Relaxed structures from a DFT study of these cases:
- pentakis(dimethylamido)tantalum adsorbed on a full inhibitor layer of butanethiol (bound by BuSH → C4H9* + S* + ½ H2; 2.7 per nm²) on bare W(110)
- the reaction Ta(NMe2)5 → Ta(NMe2)4* + NMe2* (Ta(NMe2)5 = pentakis(dimethylamido)tantalum) at a full inhibitor layer of butanethiol (bound by BuSH → C4H9* + S* + ½ H2; 2.7 per nm²) on bare W(110)
- the reaction [S]* + Ta(NMe2)5 → NMe2* + [S]Ta(NMe2)4 (Ta(NMe2)5 = pentakis(dimethylamido)tantalum) at a full inhibitor layer of butanethiol (bound by BuSH → C4H9* + S* + ½ H2; 2.7 per nm²) on bare W(110)
- pentakis(dimethylamido)tantalum adsorbed on a full inhibitor layer of butanethiol (bound by BuSH → C4H9* + S* + ½ H2; 2.7 per nm²), less one molecule per cell, on bare W(110)
- the reaction [S]* + Ta(NMe2)5 → NMe2* + [S]Ta(NMe2)4* (Ta(NMe2)5 = pentakis(dimethylamido)tantalum) at a full inhibitor layer of butanethiol (bound by BuSH → C4H9* + S* + ½ H2; 2.7 per nm²), less one molecule per cell, on bare W(110)
- the reaction Ta(NMe2)5 → Ta(NMe2)4* + NMe2* (Ta(NMe2)5 = pentakis(dimethylamido)tantalum) at a full inhibitor layer of butanethiol (bound by BuSH → C4H9* + S* + ½ H2; 2.7 per nm²), less one molecule per cell, on bare W(110)

They can include metastable forms and reference structures, such as a clean host or a free molecule. Learned potentials proposed many of the starting structures, and made any amorphous part.

A slab (C22H57N5S3TaW84), relaxed in r2SCAN+rVV10 with the first 42 atoms held:
172
Lattice="12.9382 0 0 -5.9863 11.47 0 0 0 30" pbc="T T F"
W 3.862 0.273 6
W 11.586 0.819 6
W 6.373 1.365 6
W 1.159 1.912 6
W 8.883 2.458 6
W 3.669 3.004 6
W -1.545 3.55 6
W 6.179 4.096 6
W 0.965 4.643 6
W 8.69 5.189 6
W 3.476 5.735 6
W -1.738 6.281 6
W 5.986 6.827 6
W 0.772 7.374 6
W 8.497 7.92 6
W 3.283 8.466 6
W -1.931 9.012 6
W 5.793 9.558 6
W 0.579 10.104 6
W -4.635 10.651 6
W 3.09 11.197 6
W 0 0 8.235
W 7.724 0.546 8.235
W 2.51 1.092 8.235
W 10.235 1.639 8.235
W 5.021 2.185 8.235
W -0.193 2.731 8.235
W 7.531 3.277 8.235
W 2.317 3.823 8.235
W 10.042 4.37 8.235
W 4.828 4.916 8.235
W -0.386 5.462 8.235
W 7.338 6.008 8.235
W 2.124 6.554 8.235
W -3.09 7.101 8.235
W 4.635 7.647 8.235
W -0.579 8.193 8.235
W 7.145 8.739 8.235
W 1.931 9.285 8.235
W -3.283 9.832 8.235
W 4.441 10.378 8.235
W -0.772 10.924 8.235
W 3.883 0.253 10.445
W -1.545 3.544 10.421
W 5.972 6.851 10.443
W 11.588 0.819 10.483
W 6.377 1.373 10.47
W 1.165 1.9 10.468
W 8.877 2.459 10.484
W 3.67 2.994 10.479
W 6.178 4.105 10.479
W 0.975 4.633 10.475
W 8.682 5.204 10.48
W 3.473 5.731 10.48
W -1.747 6.279 10.501
W 0.776 7.363 10.488
W 8.483 7.925 10.479
W 3.277 8.465 10.477
W -1.941 8.99 10.475
W 5.801 9.565 10.482
W 0.581 10.114 10.455
W -4.635 10.652 10.495
W 3.092 11.202 10.479
W 2.594 1.085 12.616
W 5.067 2.207 12.637
W -0.241 2.767 12.615
W 10.059 4.307 12.612
W 4.807 4.901 12.618
W 7.286 6.041 12.624
W 4.607 7.675 12.641
W 1.915 9.227 12.633
W 4.456 10.436 12.645
W -0.769 10.911 12.611
W 7.765 0.531 12.66
W 10.237 1.637 12.714
W 7.518 3.281 12.679
W 2.343 3.82 12.655
W -0.423 5.444 12.665
W 2.12 6.532 12.733
W -3.114 7.097 12.724
W -0.577 8.234 12.652
W 7.146 8.753 12.718
W -3.3 9.848 12.663
W -5.949 11.467 12.694
C 9.454 0.375 14.42
S 1.322 2.157 14.353
S 8.496 4.876 14.374
S -1.372 6.866 14.44
C 2.861 7.851 14.405
C -4.953 9.957 14.447
H 10.493 2.357 14.601
H 1.643 5.952 14.58
H 8.363 0.232 14.687
H 3.94 7.914 14.73
H 6.881 8.022 14.653
H 2.446 8.881 14.652
H -3.852 10.102 14.689
H 3.94 10.866 14.73
H -5.398 10.914 14.81
H 5.233 2.296 14.985
H -0.861 10.597 14.984
C 10.027 1.516 15.247
C 2.124 6.81 15.222
C 7.434 8.809 15.282
H 11.956 0.713 15.683
H 9.208 2.066 15.723
H 3.889 3.174 15.745
H 3.819 5.623 15.744
H 1.223 7.252 15.659
H 8.264 8.217 15.681
H 6.383 0.079 15.823
H 3.9 1.396 15.759
C 4.52 2.285 15.856
H 5.559 9.636 15.889
H 0.416 9.764 15.867
C -0.227 10.657 15.909
C 11.129 1.172 16.234
H 1.745 4.252 16.234
H -0.972 3.168 16.262
C 2.948 6.056 16.253
H -2.481 9.314 16.343
H 6.814 3.558 16.41
C 6.442 9.196 16.367
H 5.671 7.185 16.579
H 10.762 0.418 16.939
C 11.613 2.413 16.971
C 2.139 4.974 16.954
H 3.329 6.779 16.982
H 6.881 9.98 16.993
H 2.496 0.442 17.104
N 5.261 2.298 17.091
H 5.433 4.4 17.126
N -1.066 10.699 17.075
C 6.064 3.504 17.212
C 6.052 7.991 17.211
H -1.141 8.594 17.219
C -1.811 9.468 17.204
H 1.29 5.406 17.49
H -0.501 2.18 17.646
H 10.805 2.859 17.558
H 2.75 4.424 17.675
H 2.363 10.039 17.714
H 6.917 7.601 17.753
H 5.281 8.244 17.942
H 8.975 0.904 18.016
C 2.221 0.272 18.147
H -2.402 9.469 18.119
H 6.573 3.535 18.176
H -4.228 10.744 18.211
H 0.775 9.485 18.287
Ta 5.248 0.778 18.367
H 1.445 1.003 18.415
C 1.602 10.159 18.505
N 7.137 0.06 18.591
C 8.267 0.93 18.856
N 3.363 0.4 19.029
H 7.947 1.962 18.997
H 2.072 9.83 19.445
H 4.119 3.187 19.507
H 8.825 0.626 19.755
N 5.579 1.788 20.102
C 2.973 0.097 20.389
C 4.71 2.919 20.385
H -3.36 10.526 20.488
H 2.142 0.739 20.718
H 5.301 3.797 20.681
H 3.809 0.238 21.074
H 6.939 0.55 21.1
H 4.012 2.702 21.207
C 6.352 1.45 21.274
H 7.036 2.265 21.556
H 5.701 1.272 22.144

A slab (C22H57N5S3TaW84), relaxed in r2SCAN+rVV10 with the first 42 atoms held:
172
Lattice="12.9382 0 0 -5.9863 11.47 0 0 0 30" pbc="T T F"
W 3.862 0.273 6
W 11.586 0.819 6
W 6.373 1.365 6
W 1.159 1.912 6
W 8.883 2.458 6
W 3.669 3.004 6
W -1.545 3.55 6
W 6.179 4.096 6
W 0.965 4.643 6
W 8.69 5.189 6
W 3.476 5.735 6
W -1.738 6.281 6
W 5.986 6.827 6
W 0.772 7.374 6
W 8.497 7.92 6
W 3.283 8.466 6
W -1.931 9.012 6
W 5.793 9.558 6
W 0.579 10.104 6
W -4.635 10.651 6
W 3.09 11.197 6
W 0 0 8.235
W 7.724 0.546 8.235
W 2.51 1.092 8.235
W 10.235 1.639 8.235
W 5.021 2.185 8.235
W -0.193 2.731 8.235
W 7.531 3.277 8.235
W 2.317 3.823 8.235
W 10.042 4.37 8.235
W 4.828 4.916 8.235
W -0.386 5.462 8.235
W 7.338 6.008 8.235
W 2.124 6.554 8.235
W -3.09 7.101 8.235
W 4.635 7.647 8.235
W -0.579 8.193 8.235
W 7.145 8.739 8.235
W 1.931 9.285 8.235
W -3.283 9.832 8.235
W 4.441 10.378 8.235
W -0.772 10.924 8.235
W 3.882 0.253 10.445
W -1.541 3.54 10.419
W 5.97 6.85 10.438
W 11.589 0.818 10.48
W 6.378 1.378 10.472
W 1.166 1.901 10.472
W 8.875 2.458 10.484
W 3.67 2.994 10.481
W 6.178 4.104 10.481
W 0.973 4.634 10.474
W 8.683 5.203 10.476
W 3.472 5.733 10.479
W -1.747 6.279 10.505
W 0.774 7.364 10.49
W 8.486 7.922 10.481
W 3.275 8.466 10.475
W -1.942 8.987 10.477
W 5.799 9.563 10.481
W 0.581 10.115 10.454
W -4.633 10.651 10.495
W 3.092 11.203 10.48
W 2.597 1.082 12.631
W 5.069 2.203 12.637
W -0.229 2.756 12.62
W 10.067 4.297 12.599
W 4.81 4.899 12.619
W 7.274 6.041 12.616
W 4.606 7.672 12.638
W 1.913 9.232 12.639
W 4.447 10.433 12.645
W -0.772 10.919 12.594
W 7.758 0.535 12.663
W 10.247 1.633 12.711
W 7.524 3.295 12.687
W 2.35 3.827 12.656
W -0.424 5.445 12.668
W 2.119 6.533 12.728
W -3.123 7.076 12.738
W -0.579 8.246 12.662
W 7.142 8.748 12.71
W -3.293 9.844 12.664
W -5.952 11.452 12.686
C 9.453 0.394 14.417
S 1.37 2.224 14.364
S 8.558 4.971 14.36
S -1.36 6.874 14.443
C 2.876 7.852 14.392
C -4.955 9.949 14.427
H 10.613 2.314 14.581
H 1.671 5.95 14.591
H 2.48 8.883 14.645
H 8.359 0.282 14.687
H 3.959 7.905 14.714
H 6.849 8.038 14.663
H -3.852 10.078 14.664
H 3.916 10.879 14.737
H -5.388 10.913 14.792
H 4.706 1.969 15.132
C 10.054 1.53 15.23
C 2.129 6.827 15.22
C 7.437 8.808 15.278
H 7.065 2.438 15.583
H 1.222 7.281 15.629
H 9.256 2.143 15.651
H 8.269 8.205 15.653
H 11.899 0.61 15.793
H 3.826 5.675 15.828
H 1.135 10.075 15.792
H 5.61 9.694 15.945
H 4.431 3.43 16.095
C 4.531 2.34 16.172
H -1.88 10.873 16.152
C 11.081 1.149 16.284
H -0.868 3.075 16.302
H 1.808 4.264 16.31
C 2.935 6.114 16.293
C 6.489 9.218 16.394
H 3.584 1.917 16.502
H -3.563 11.311 16.483
C 6.833 2.66 16.64
H 5.642 7.239 16.617
H 6.708 3.75 16.708
H -0.513 8.521 16.832
C 1.404 10.324 16.833
H 1.869 11.312 16.834
H -2.966 9.698 16.919
C -2.691 10.764 16.876
H 10.617 0.45 16.991
N 5.623 1.967 17.037
C 11.618 2.374 17.01
C 2.116 5.049 17.006
H 3.282 6.869 17.007
H 6.978 9.979 17.014
C 6.078 8.023 17.241
H 2.171 9.597 17.161
H 7.679 2.364 17.259
H 1.213 5.481 17.445
H 10.818 2.9 17.536
H -0.556 2.1 17.741
N 0.231 10.306 17.676
H 2.691 4.58 17.807
H 6.943 7.592 17.751
C -0.273 8.959 17.813
H 5.344 8.302 17.999
N -2.329 11.287 18.179
H 0.473 8.298 18.286
H -1.175 8.941 18.425
Ta 5.525 0.579 18.457
H 1.659 0.098 18.802
H 3.388 2.555 18.933
C -3.408 11.044 19.109
H -3.658 9.972 19.156
H 3.316 11.374 19.314
N 7.352 0.721 19.359
H 1.989 10.191 19.39
H 8.749 2.292 19.51
H 7.052 2.784 19.672
C 2.319 11.169 19.735
C 7.769 1.998 19.914
C 3.681 2.437 19.978
N 4.761 1.48 20.105
H -3.14 11.375 20.11
H 3.986 3.424 20.359
H 2.785 2.136 20.542
H 2.445 11.125 20.828
H 7.872 1.956 21.008
C 5.073 1.23 21.491
H 5.92 0.548 21.578
H 4.221 0.786 22.029
H 5.327 2.163 22.018

A slab (C22H57N5S3TaW84), relaxed in r2SCAN+rVV10 with the first 42 atoms held:
172
Lattice="12.9382 0 0 -5.9863 11.47 0 0 0 30" pbc="T T F"
W 3.862 0.273 6
W 11.586 0.819 6
W 6.373 1.365 6
W 1.159 1.912 6
W 8.883 2.458 6
W 3.669 3.004 6
W -1.545 3.55 6
W 6.179 4.096 6
W 0.965 4.643 6
W 8.69 5.189 6
W 3.476 5.735 6
W -1.738 6.281 6
W 5.986 6.827 6
W 0.772 7.374 6
W 8.497 7.92 6
W 3.283 8.466 6
W -1.931 9.012 6
W 5.793 9.558 6
W 0.579 10.104 6
W -4.635 10.651 6
W 3.09 11.197 6
W 0 0 8.235
W 7.724 0.546 8.235
W 2.51 1.092 8.235
W 10.235 1.639 8.235
W 5.021 2.185 8.235
W -0.193 2.731 8.235
W 7.531 3.277 8.235
W 2.317 3.823 8.235
W 10.042 4.37 8.235
W 4.828 4.916 8.235
W -0.386 5.462 8.235
W 7.338 6.008 8.235
W 2.124 6.554 8.235
W -3.09 7.101 8.235
W 4.635 7.647 8.235
W -0.579 8.193 8.235
W 7.145 8.739 8.235
W 1.931 9.285 8.235
W -3.283 9.832 8.235
W 4.441 10.378 8.235
W -0.772 10.924 8.235
W 3.882 0.261 10.431
W -1.555 3.554 10.444
W 8.469 7.927 10.443
W 11.584 0.835 10.485
W 6.369 1.353 10.465
W 1.156 1.908 10.472
W 8.889 2.47 10.495
W 3.672 2.987 10.471
W 6.179 4.107 10.478
W 0.985 4.632 10.459
W 8.687 5.196 10.508
W 3.478 5.728 10.481
W -1.734 6.284 10.49
W 5.987 6.853 10.457
W 0.775 7.358 10.483
W 3.278 8.458 10.471
W -1.915 9.004 10.482
W 5.796 9.567 10.487
W 0.574 10.091 10.486
W -4.653 10.658 10.483
W 3.095 11.202 10.472
W -3.281 9.833 12.545
W 2.571 1.054 12.616
W 5.045 2.161 12.615
W -0.236 2.753 12.621
W 4.81 4.881 12.606
W -0.374 5.456 12.629
W -3.149 7.174 12.625
W 4.618 7.664 12.638
W 1.954 9.197 12.621
W 4.416 10.442 12.612
W 7.749 0.508 12.662
W 10.237 1.663 12.72
W 7.488 3.231 12.66
W 2.346 3.807 12.654
W 10.047 4.392 12.713
W 7.316 6.046 12.653
W 2.119 6.513 12.723
W -0.726 10.913 12.717
W -5.934 11.433 12.713
W -0.634 8.23 12.786
W 7.118 8.781 12.782
C 9.451 0.423 14.448
S 1.333 2.173 14.374
S 8.283 4.643 14.422
S -1.649 6.462 14.41
C 2.931 7.783 14.398
N -0.896 9.723 14.527
H 10.507 2.407 14.578
H 1.774 5.874 14.646
H 7.013 7.907 14.61
H -3.046 9.485 14.606
H 8.35 0.299 14.69
H 4.035 7.832 14.666
H 2.569 8.809 14.675
C 6.939 10.173 14.756
H 3.916 10.919 14.776
H 5.027 1.704 15.042
H 5.961 10.472 15.13
H -5.243 10.875 15.134
C 9.996 1.599 15.241
C -2.166 9.706 15.245
H 1.101 9.947 15.164
C 2.254 6.729 15.261
C 7.225 8.791 15.325
H 9.161 2.184 15.64
H 4.276 3.239 15.562
H 8.279 8.655 15.572
C 0.103 9.858 15.587
H 4.029 5.622 15.667
H 11.923 0.884 15.844
H 1.379 7.156 15.759
H -2.342 10.66 15.761
C 4.479 2.209 15.869
H 3.534 1.684 16
H -2.188 8.882 15.974
H 7.059 2.707 16.093
C 3.18 6.019 16.239
H 6.415 6.3 16.237
H 5.305 8.548 16.248
H -0.092 10.769 16.178
C 11.046 1.336 16.31
H -1.065 3.333 16.268
H 2.08 4.155 16.31
H 0.059 8.995 16.272
C 6.358 8.435 16.531
H 6.24 4.039 16.914
H 3.59 6.762 16.935
H 10.653 0.61 17.036
C 11.457 2.632 16.998
C 6.492 2.975 16.992
C 2.481 4.902 17.001
C 6.623 7.022 17.031
N 5.283 2.163 17.074
H 1.647 0.545 17.296
H 7.737 0.457 17.306
H 7.672 6.894 17.313
H 6.547 9.176 17.32
H 10.601 3.12 17.474
H 1.644 5.289 17.591
H 3.171 4.395 17.683
H -0.719 2.455 17.762
H -3.462 9.758 17.791
H 7.13 2.83 17.874
H 6.001 6.776 17.896
H 1.975 10.268 17.864
C 2.113 0.859 18.239
H 2.328 1.93 18.154
C 1.786 11.297 18.195
N 3.334 0.097 18.492
Ta 4.995 1.11 18.646
H -1.965 9.596 18.717
C -2.904 10.147 18.651
H 8.621 0.145 18.816
N 0.538 11.374 18.935
H 1.39 0.721 19.053
H 5.464 4.112 19.268
H -3.501 9.95 19.552
H 0.641 9.479 19.855
C 0.54 10.538 20.123
N 4.749 2.35 20.17
C 5.061 3.768 20.22
H 4.16 4.357 20.437
H -0.398 10.646 20.679
H 1.363 10.801 20.799
H 5.798 3.985 21.004
H 3.874 0.834 21.343
C 4.19 1.878 21.425
H 3.307 2.468 21.706
H 4.916 1.95 22.246

A slab (C22H57N5S3TaW84), relaxed in r2SCAN+rVV10 with the first 42 atoms held:
172
Lattice="12.9382 0 0 -5.9863 11.47 0 0 0 30" pbc="T T F"
W 3.862 0.273 6
W 11.586 0.819 6
W 6.373 1.365 6
W 1.159 1.912 6
W 8.883 2.458 6
W 3.669 3.004 6
W -1.545 3.55 6
W 6.179 4.096 6
W 0.965 4.643 6
W 8.69 5.189 6
W 3.476 5.735 6
W -1.738 6.281 6
W 5.986 6.827 6
W 0.772 7.374 6
W 8.497 7.92 6
W 3.283 8.466 6
W -1.931 9.012 6
W 5.793 9.558 6
W 0.579 10.104 6
W -4.635 10.651 6
W 3.09 11.197 6
W 0 0 8.235
W 7.724 0.546 8.235
W 2.51 1.092 8.235
W 10.235 1.639 8.235
W 5.021 2.185 8.235
W -0.193 2.731 8.235
W 7.531 3.277 8.235
W 2.317 3.823 8.235
W 10.042 4.37 8.235
W 4.828 4.916 8.235
W -0.386 5.462 8.235
W 7.338 6.008 8.235
W 2.124 6.554 8.235
W -3.09 7.101 8.235
W 4.635 7.647 8.235
W -0.579 8.193 8.235
W 7.145 8.739 8.235
W 1.931 9.285 8.235
W -3.283 9.832 8.235
W 4.441 10.378 8.235
W -0.772 10.924 8.235
W 3.883 0.262 10.433
W -1.558 3.559 10.441
W 8.471 7.919 10.435
W 11.584 0.835 10.488
W 6.366 1.35 10.461
W 1.155 1.904 10.477
W 8.889 2.472 10.493
W 3.671 2.985 10.475
W 6.182 4.111 10.482
W 0.988 4.633 10.453
W 8.688 5.2 10.514
W 3.481 5.727 10.484
W -1.731 6.282 10.485
W 5.99 6.848 10.457
W 0.776 7.358 10.482
W 3.279 8.462 10.468
W -1.917 9.006 10.492
W 5.795 9.57 10.483
W 0.571 10.091 10.487
W -4.651 10.662 10.491
W 3.092 11.204 10.466
W -3.282 9.846 12.548
W 2.597 1.055 12.639
W 5.042 2.158 12.609
W -0.243 2.771 12.614
W 4.808 4.871 12.609
W -0.363 5.455 12.62
W -3.171 7.191 12.628
W 4.641 7.673 12.632
W 1.96 9.197 12.614
W 4.428 10.455 12.615
W 7.739 0.506 12.654
W 10.231 1.677 12.715
W 7.484 3.24 12.65
W 2.342 3.801 12.658
W 10.042 4.406 12.722
W 7.307 6.082 12.692
W 2.132 6.512 12.718
W 7.111 8.784 12.746
W -0.726 10.906 12.74
W -5.942 11.453 12.73
W -0.628 8.221 12.778
C 9.412 0.428 14.421
S 1.274 2.119 14.36
S 8.27 4.635 14.426
S -1.676 6.412 14.388
C 2.971 7.782 14.389
N -0.837 9.665 14.534
H 10.511 2.388 14.592
H 1.819 5.866 14.638
H 8.307 0.314 14.666
H 4.069 7.847 14.659
H 2.596 8.799 14.674
H -2.936 9.299 14.655
C 7.222 9.886 14.735
H 3.874 10.924 14.748
H 7.101 11.008 14.816
H -4.702 9.761 15.123
H 1.167 9.956 15.117
C 9.972 1.583 15.233
C 2.322 6.709 15.251
C -2.088 9.613 15.289
H 5.077 2.978 15.541
H 9.15 2.183 15.638
H 4.123 5.623 15.551
H 5.248 9.664 15.616
C 0.193 9.77 15.565
H 6.763 2.429 15.679
H 6.226 8.218 15.688
H 11.844 0.742 15.807
H 1.467 7.12 15.795
C 6.27 9.309 15.793
H -2.302 10.581 15.756
H -2.054 8.829 16.061
H 5.439 1.363 16.16
C 5.784 2.415 16.169
H 2.244 4.095 16.187
C 3.291 5.983 16.172
H 0.224 8.848 16.167
H -0.027 10.608 16.246
C 11.001 1.238 16.295
H -0.984 3.179 16.329
H 3.129 1.796 16.457
H 2.214 0.31 16.704
C 2.639 4.821 16.904
H 3.712 6.71 16.88
H 10.572 0.511 16.996
C 11.488 2.479 17.029
H 5.738 4.981 17.045
C 2.614 1.198 17.206
H 7.372 4.357 17.243
C 6.688 9.644 17.225
H 2.182 10.999 17.224
H 6.792 10.73 17.334
H 7.683 9.219 17.407
N 5.849 2.943 17.535
H 10.658 3.002 17.515
H 3.355 4.301 17.548
H 1.805 5.16 17.527
H 8.167 1.261 17.603
H 1.764 1.781 17.581
C 6.353 4.298 17.64
H -0.713 2.227 17.795
C 8.04 0.265 18.029
H 4.702 9.525 18.086
H 5.614 8.021 18.178
N 3.506 0.826 18.297
C 5.7 9.108 18.254
H 0.633 9.508 18.408
N 6.734 0.131 18.656
Ta 5.314 1.492 18.661
H 6.344 4.617 18.682
H -3.292 10.39 18.708
H 8.838 0.101 18.765
C 0.538 10.267 19.193
C -3.105 11.348 19.207
H 5.998 9.351 19.278
H 1.918 0.266 19.562
H -0.457 10.17 19.632
H 1.277 10.046 19.974
H -2.476 11.167 20.084
H 3.368 3.031 20.182
N 5.262 2.164 20.504
C 4.118 2.936 20.97
H 7.103 1.409 21.169
H 4.424 3.946 21.27
C 6.268 2.002 21.54
H 3.647 2.454 21.837
H 6.652 2.976 21.866
H 5.845 1.501 22.421

A slab (C12H27S3W84), relaxed in r2SCAN+rVV10 with the first 42 atoms held:
126
Lattice="12.9382 0 0 -5.9863 11.47 0 0 0 25" pbc="T T F"
W 3.862 0.273 6
W 11.586 0.819 6
W 6.373 1.365 6
W 1.159 1.912 6
W 8.883 2.458 6
W 3.669 3.004 6
W -1.545 3.55 6
W 6.179 4.096 6
W 0.965 4.643 6
W 8.69 5.189 6
W 3.476 5.735 6
W -1.738 6.281 6
W 5.986 6.827 6
W 0.772 7.374 6
W 8.497 7.92 6
W 3.283 8.466 6
W -1.931 9.012 6
W 5.793 9.558 6
W 0.579 10.104 6
W -4.635 10.651 6
W 3.09 11.197 6
W 0 0 8.235
W 7.724 0.546 8.235
W 2.51 1.092 8.235
W 10.235 1.639 8.235
W 5.021 2.185 8.235
W -0.193 2.731 8.235
W 7.531 3.277 8.235
W 2.317 3.823 8.235
W 10.042 4.37 8.235
W 4.828 4.916 8.235
W -0.386 5.462 8.235
W 7.338 6.008 8.235
W 2.124 6.554 8.235
W -3.09 7.101 8.235
W 4.635 7.647 8.235
W -0.579 8.193 8.235
W 7.145 8.739 8.235
W 1.931 9.285 8.235
W -3.283 9.832 8.235
W 4.441 10.378 8.235
W -0.772 10.924 8.235
W 3.881 0.249 10.446
W -1.544 3.543 10.422
W 5.972 6.846 10.436
W 11.586 0.821 10.479
W 6.378 1.377 10.467
W 1.164 1.9 10.475
W 8.875 2.459 10.486
W 3.671 2.993 10.478
W 6.18 4.109 10.482
W 0.973 4.633 10.471
W 8.683 5.204 10.483
W 3.473 5.734 10.481
W -1.745 6.279 10.506
W 0.775 7.364 10.488
W 8.487 7.921 10.479
W 3.275 8.465 10.472
W -1.943 8.988 10.483
W 5.799 9.566 10.473
W 0.579 10.113 10.458
W -4.63 10.656 10.495
W 3.089 11.203 10.479
W 2.603 1.079 12.633
W 5.068 2.201 12.619
W -0.236 2.758 12.62
W 10.06 4.302 12.613
W 4.813 4.887 12.617
W 7.278 6.068 12.64
W 4.624 7.682 12.638
W 1.912 9.222 12.639
W 4.45 10.433 12.637
W -0.777 10.92 12.599
W 7.752 0.533 12.668
W 10.239 1.634 12.714
W 7.513 3.29 12.687
W 2.348 3.816 12.656
W -0.42 5.446 12.663
W 2.132 6.527 12.725
W -3.129 7.095 12.74
W -0.575 8.241 12.671
W 7.135 8.758 12.668
W -3.304 9.84 12.679
W -5.95 11.453 12.693
C 9.439 0.358 14.409
S 1.356 2.205 14.358
S 8.512 4.9 14.368
S -1.364 6.854 14.439
C 2.905 7.844 14.381
C -5.038 9.931 14.448
H 10.57 2.282 14.636
H 1.781 5.896 14.6
H 8.35 0.219 14.69
H 3.994 7.945 14.681
H 2.465 8.854 14.658
H -3.915 10.05 14.653
H 3.919 10.842 14.709
H -5.395 10.975 14.696
C 2.253 6.765 15.225
C 10.033 1.473 15.259
H 7.614 8.032 15.483
H 4.055 5.682 15.618
C 7.387 9.092 15.64
H 9.227 2.054 15.715
H 1.366 7.163 15.725
H 6.295 9.177 15.672
H 11.861 0.489 15.756
H 2.168 4.154 16.24
C 3.196 6.057 16.189
C 11.071 1.038 16.282
H -0.823 2.933 16.339
C 2.522 4.919 16.936
H 3.584 6.803 16.891
H -3.867 9.422 16.933
H 10.602 0.331 16.977
C 11.659 2.223 17.033
C -4.955 9.547 16.971
H -5.14 10.621 17.098
H 1.662 5.277 17.508
H 10.886 2.753 17.594
H 3.215 4.441 17.63
H -0.508 1.904 17.736
H 7.589 7.7 18.034
C 7.408 8.771 18.148
H 6.327 8.919 18.222
H 7.854 9.087 19.092

A slab (C12H27S3W84), relaxed in r2SCAN+rVV10 with the first 42 atoms held:
126
Lattice="12.9382 0 0 -5.9863 11.47 0 0 0 25" pbc="T T F"
W 3.862 0.273 6
W 11.586 0.819 6
W 6.373 1.365 6
W 1.159 1.912 6
W 8.883 2.458 6
W 3.669 3.004 6
W -1.545 3.55 6
W 6.179 4.096 6
W 0.965 4.643 6
W 8.69 5.189 6
W 3.476 5.735 6
W -1.738 6.281 6
W 5.986 6.827 6
W 0.772 7.374 6
W 8.497 7.92 6
W 3.283 8.466 6
W -1.931 9.012 6
W 5.793 9.558 6
W 0.579 10.104 6
W -4.635 10.651 6
W 3.09 11.197 6
W 0 0 8.235
W 7.724 0.546 8.235
W 2.51 1.092 8.235
W 10.235 1.639 8.235
W 5.021 2.185 8.235
W -0.193 2.731 8.235
W 7.531 3.277 8.235
W 2.317 3.823 8.235
W 10.042 4.37 8.235
W 4.828 4.916 8.235
W -0.386 5.462 8.235
W 7.338 6.008 8.235
W 2.124 6.554 8.235
W -3.09 7.101 8.235
W 4.635 7.647 8.235
W -0.579 8.193 8.235
W 7.145 8.739 8.235
W 1.931 9.285 8.235
W -3.283 9.832 8.235
W 4.441 10.378 8.235
W -0.772 10.924 8.235
W 6.376 1.362 10.448
W -1.557 3.56 10.446
W 0.982 4.622 10.44
W 3.877 0.246 10.455
W 11.582 0.83 10.489
W 1.165 1.908 10.476
W 8.891 2.467 10.497
W 3.678 2.993 10.47
W 6.186 4.111 10.479
W 8.69 5.2 10.513
W 3.476 5.72 10.477
W -1.742 6.287 10.484
W 5.979 6.841 10.453
W 0.768 7.366 10.483
W 8.476 7.938 10.459
W 3.291 8.47 10.463
W -1.945 9.006 10.475
W 5.794 9.58 10.472
W 0.575 10.087 10.486
W -4.641 10.666 10.495
W 3.093 11.197 10.487
W 2.585 1.102 12.625
W 5.041 2.204 12.617
W -0.221 2.752 12.618
W 4.804 4.886 12.624
W -0.316 5.437 12.627
W 2.147 6.494 12.601
W -3.105 7.193 12.633
W 4.636 7.659 12.611
W 7.131 8.707 12.618
W -0.775 10.939 12.59
W 0.028 0.011 12.711
W 7.744 0.544 12.653
W 10.249 1.65 12.718
W 7.495 3.231 12.658
W 2.334 3.819 12.693
W 10.078 4.397 12.737
W 7.332 6.047 12.695
W 1.876 9.221 12.667
W -3.309 9.85 12.73
W 4.403 10.375 12.653
W -0.544 8.179 12.762
C 9.42 0.355 14.382
S 1.323 2.183 14.375
S 8.279 4.615 14.422
S -1.689 6.355 14.379
C -5.082 9.908 14.399
H 8.318 0.243 14.645
H 10.567 2.272 14.638
C 0.619 8.768 14.661
H 1.719 9.112 14.67
H 7.205 9.054 14.743
H 3.863 10.826 14.7
H 7.226 10.804 14.695
H -2.921 10.329 14.785
H -0.322 10.698 15.037
C 10.003 1.462 15.246
H 0.719 7.806 15.173
C -3.847 9.916 15.301
H -3.598 8.892 15.591
C -0.093 9.758 15.58
H 9.191 2.051 15.681
H 11.814 0.47 15.798
H -1.056 9.322 15.866
H 1.584 0.312 16.213
C 11.008 1.017 16.297
H -0.885 2.908 16.41
H 1.646 10.588 16.539
C -4.055 10.798 16.538
H 3.957 0.01 16.842
C 0.695 10.129 16.839
H 10.513 0.306 16.969
C 11.57 2.193 17.08
H -4.87 10.349 17.117
H 1.614 8.201 17.275
H 0.146 10.897 17.391
C -2.814 10.962 17.397
H 10.778 2.721 17.615
H -2.418 9.997 17.725
H -0.626 1.865 17.809
C 0.967 8.939 17.752
H 0.034 8.435 18.021
H 2.949 0.083 18.287
H 1.453 9.256 18.676
